Relaxed structures: Fm-3m Ir(111) on Fm-3m BaS(100)

10 cells of Ir(111) on 3 of BaS(100), with [1-21] along [011]; the film is strained by +0.0% and −3.8% in the plane and +1.1% along its normal. The learned potential PET-MAD placed the film on the substrate, for up to three pairs of terminations. DFT then relaxed up to 6 Å on each side of the interface, with the rest of the substrate held and the rest of the film rigid, and the same atoms of each slab alone.

The interface (Ba18Ir60S18), relaxed in r2SCAN+rVV10:
96
Lattice="4.517 0 0 0 13.551 0 0 0 43.2" pbc="T T F"
S 0.002 0.002 6.685
Ba 2.262 2.259 6.679
S 0.002 4.519 6.685
Ba 2.262 6.776 6.679
S 0.002 9.036 6.685
Ba 2.262 11.293 6.679
Ba 0.004 0.004 9.819
S 2.26 2.264 9.81
Ba 0.004 4.521 9.819
S 2.26 6.781 9.81
Ba 0.004 9.038 9.819
S 2.26 11.298 9.81
S 0 0 13.027
Ba 2.259 2.259 13.027
S 0 4.517 13.027
Ba 2.259 6.776 13.027
S 0 9.034 13.027
Ba 2.259 11.293 13.027
Ba 0 0 16.221
S 2.259 2.259 16.221
Ba 0 4.517 16.221
S 2.259 6.776 16.221
Ba 0 9.034 16.221
S 2.259 11.293 16.221
S 4.514 0.001 19.343
Ba 2.255 2.254 19.431
S 4.514 4.504 19.391
Ba 2.256 6.777 19.436
S 4.514 9.051 19.391
Ba 2.255 11.3 19.431
Ba 4.506 0.002 22.488
Ba 0.014 4.482 22.575
S 2.249 6.779 22.561
Ba 0.013 9.073 22.574
S 2.243 2.15 22.696
S 2.242 11.404 22.705
Ir 2.209 6.787 24.927
Ir 2.209 1.402 25.064
Ir 2.21 12.173 25.071
Ir 2.231 4.104 25.408
Ir 2.23 9.47 25.407
Ir 4.433 0.013 25.463
Ir 4.456 2.707 25.474
Ir 4.463 5.472 25.499
Ir 4.463 8.103 25.499
Ir 4.457 10.867 25.474
Ir 1.567 0.012 27.451
Ir 1.526 2.705 27.6
Ir 3.787 4.067 27.642
Ir 1.538 5.449 27.595
Ir 1.538 8.127 27.593
Ir 3.786 9.508 27.642
Ir 1.526 10.87 27.6
Ir 3.786 1.364 27.667
Ir 3.768 6.787 27.682
Ir 3.786 12.212 27.666
Ir 3.046 0.012 29.841
Ir 0.796 1.356 29.837
Ir 0.79 4.074 29.843
Ir 0.798 6.788 29.837
Ir 0.79 9.501 29.843
Ir 0.795 12.219 29.837
Ir 3.042 2.719 29.861
Ir 3.049 5.423 29.859
Ir 3.049 8.152 29.859
Ir 3.042 10.856 29.861
Ir 0.044 0.013 32.089
Ir 2.303 1.368 32.089
Ir 0.044 2.723 32.089
Ir 2.303 4.078 32.089
Ir 0.044 5.433 32.089
Ir 2.303 6.788 32.089
Ir 0.044 8.143 32.089
Ir 2.303 9.498 32.089
Ir 0.044 10.853 32.089
Ir 2.303 12.209 32.089
Ir 1.571 0.011 34.307
Ir 3.83 1.366 34.307
Ir 1.571 2.721 34.307
Ir 3.83 4.076 34.307
Ir 1.571 5.431 34.307
Ir 3.83 6.786 34.307
Ir 1.571 8.141 34.307
Ir 3.83 9.497 34.307
Ir 1.571 10.852 34.307
Ir 3.83 12.207 34.307
Ir 3.094 0.01 36.499
Ir 0.836 1.365 36.499
Ir 3.094 2.72 36.499
Ir 0.836 4.075 36.499
Ir 3.094 5.43 36.499
Ir 0.836 6.785 36.499
Ir 3.094 8.14 36.499
Ir 0.836 9.495 36.499
Ir 3.094 10.85 36.499
Ir 0.836 12.206 36.499

The strained slab of Fm-3m Ir(111) alone (Ir60), relaxed in r2SCAN+rVV10:
60
Lattice="4.517 0 0 0 13.551 0 0 0 25.6" pbc="T T F"
Ir 0.008 0.014 7.258
Ir 2.266 1.369 7.258
Ir 0.008 2.724 7.259
Ir 2.266 4.079 7.259
Ir 0.008 5.434 7.258
Ir 2.266 6.789 7.259
Ir 0.008 8.145 7.258
Ir 2.266 9.5 7.259
Ir 0.008 10.855 7.258
Ir 2.266 12.21 7.258
Ir 1.543 0.014 9.455
Ir 3.802 1.369 9.455
Ir 1.543 2.724 9.455
Ir 3.802 4.079 9.456
Ir 1.543 5.434 9.455
Ir 3.802 6.789 9.455
Ir 1.543 8.145 9.455
Ir 3.802 9.5 9.456
Ir 1.543 10.855 9.455
Ir 3.802 12.21 9.455
Ir 3.062 0.014 11.683
Ir 0.804 1.369 11.683
Ir 3.062 2.724 11.683
Ir 0.804 4.079 11.683
Ir 3.062 5.434 11.683
Ir 0.804 6.79 11.683
Ir 3.062 8.145 11.683
Ir 0.804 9.5 11.683
Ir 3.062 10.855 11.683
Ir 0.804 12.21 11.683
Ir 0.057 0.015 13.925
Ir 2.316 1.37 13.925
Ir 0.057 2.725 13.925
Ir 2.316 4.08 13.925
Ir 0.057 5.436 13.925
Ir 2.316 6.791 13.925
Ir 0.057 8.146 13.925
Ir 2.316 9.501 13.925
Ir 0.057 10.856 13.925
Ir 2.316 12.211 13.925
Ir 1.585 0.013 16.142
Ir 3.843 1.368 16.142
Ir 1.585 2.724 16.142
Ir 3.843 4.079 16.142
Ir 1.585 5.434 16.142
Ir 3.843 6.789 16.142
Ir 1.585 8.144 16.142
Ir 3.843 9.499 16.142
Ir 1.585 10.854 16.142
Ir 3.843 12.209 16.142
Ir 3.107 0.012 18.335
Ir 0.849 1.367 18.335
Ir 3.107 2.722 18.335
Ir 0.849 4.077 18.335
Ir 3.107 5.433 18.335
Ir 0.849 6.788 18.335
Ir 3.107 8.143 18.335
Ir 0.849 9.498 18.335
Ir 3.107 10.853 18.335
Ir 0.849 12.208 18.335
